Relaxed structures: Pm-3m MgPd(110) on Immm V3B4(001)

2 cells of MgPd(110) on 3 of V3B4(001), with [001] along [010]; the film is strained by +0.2% and −3.8% in the plane and +2.1% along its normal. The learned potential PET-MAD placed the film on the substrate, for up to three pairs of terminations. DFT then relaxed up to 6 Å on each side of the interface, with the rest of the substrate held and the rest of the film rigid, and the same atoms of each slab alone.

The interface (24 B, 12 Mg, 12 Pd and 18 V atoms), relaxed in r2SCAN+rVV10:
66
Lattice="0 3.0219 0 -8.9014 0 0 0 0 38.4" pbc="T T F"
V -5.933 1.509 6.696
V -2.966 1.509 6.696
V 0.001 1.509 6.696
B -7.416 3.016 7.215
B -4.449 3.016 7.215
B -1.482 3.016 7.215
B -5.934 3.021 8.181
B -2.967 3.021 8.181
B 0 3.021 8.181
V -7.418 1.51 9.081
V -4.451 1.51 9.081
V -1.484 1.51 9.081
B -5.935 3.02 9.912
B -2.968 3.02 9.912
B -0.001 3.02 9.912
B -7.418 0 10.845
B -4.451 0 10.845
B -1.484 0 10.845
V -5.934 1.511 11.514
V -2.967 1.511 11.514
V 0 1.511 11.514
V -7.418 0 13.154
V -4.451 0 13.154
V -1.484 0 13.154
B -8.899 1.511 13.82
B -5.934 1.511 13.826
B -2.969 1.511 13.82
B -1.484 1.511 14.747
B -7.413 1.511 14.759
B -4.456 1.511 14.758
V -8.895 0 15.597
V -5.934 0 15.634
V -2.974 0 15.597
B -7.411 1.511 16.507
B -4.458 1.511 16.507
B -1.483 1.51 16.488
B -2.96 1.51 17.365
B -0.007 1.51 17.366
B -5.934 1.511 17.465
V -1.484 3.021 18.037
V -7.467 0 18.064
V -4.401 0 18.063
Mg -5.933 1.504 20.169
Mg -1.481 1.502 20.5
Pd -8.215 3.011 20.452
Pd -3.649 3.011 20.451
Pd -5.93 3.011 22.53
Mg -8.136 1.499 22.677
Mg -3.723 1.499 22.677
Pd -1.479 3.011 22.757
Mg -5.927 1.499 24.866
Pd -8.144 3.009 24.926
Pd -3.709 3.01 24.926
Mg -1.476 1.499 24.957
Mg -8.152 1.498 27.168
Mg -3.701 1.498 27.168
Pd -5.927 3.009 27.168
Pd -1.476 3.009 27.168
Mg -5.93 1.498 29.394
Mg -1.479 1.498 29.394
Pd -8.155 3.009 29.428
Pd -3.704 3.009 29.428
Pd -5.934 3.011 31.537
Pd -1.484 3.011 31.537
Mg -8.158 1.502 31.762
Mg -3.708 1.502 31.762

The strained slab of Pm-3m MgPd(110) alone (12 Mg and 12 Pd atoms), relaxed in r2SCAN+rVV10:
24
Lattice="0 3.0219 0 -8.9014 0 0 0 0 25.6" pbc="T T F"
Mg -5.93 1.49 7.014
Mg -1.479 1.49 7.014
Pd -8.155 3.002 7.347
Pd -3.704 3.002 7.347
Pd -5.928 3.001 9.379
Pd -1.477 3.001 9.379
Mg -8.153 1.491 9.476
Mg -3.703 1.491 9.476
Mg -5.926 1.49 11.66
Mg -1.475 1.49 11.66
Pd -8.151 3.001 11.708
Pd -3.7 3.001 11.708
Mg -8.15 1.49 13.928
Mg -3.699 1.49 13.928
Pd -5.925 3.001 13.928
Pd -1.474 3.001 13.928
Mg -5.928 1.49 16.153
Mg -1.477 1.49 16.153
Pd -8.153 3.001 16.187
Pd -3.702 3.001 16.187
Pd -5.933 3.003 18.296
Pd -1.482 3.003 18.296
Mg -8.157 1.494 18.521
Mg -3.706 1.494 18.521
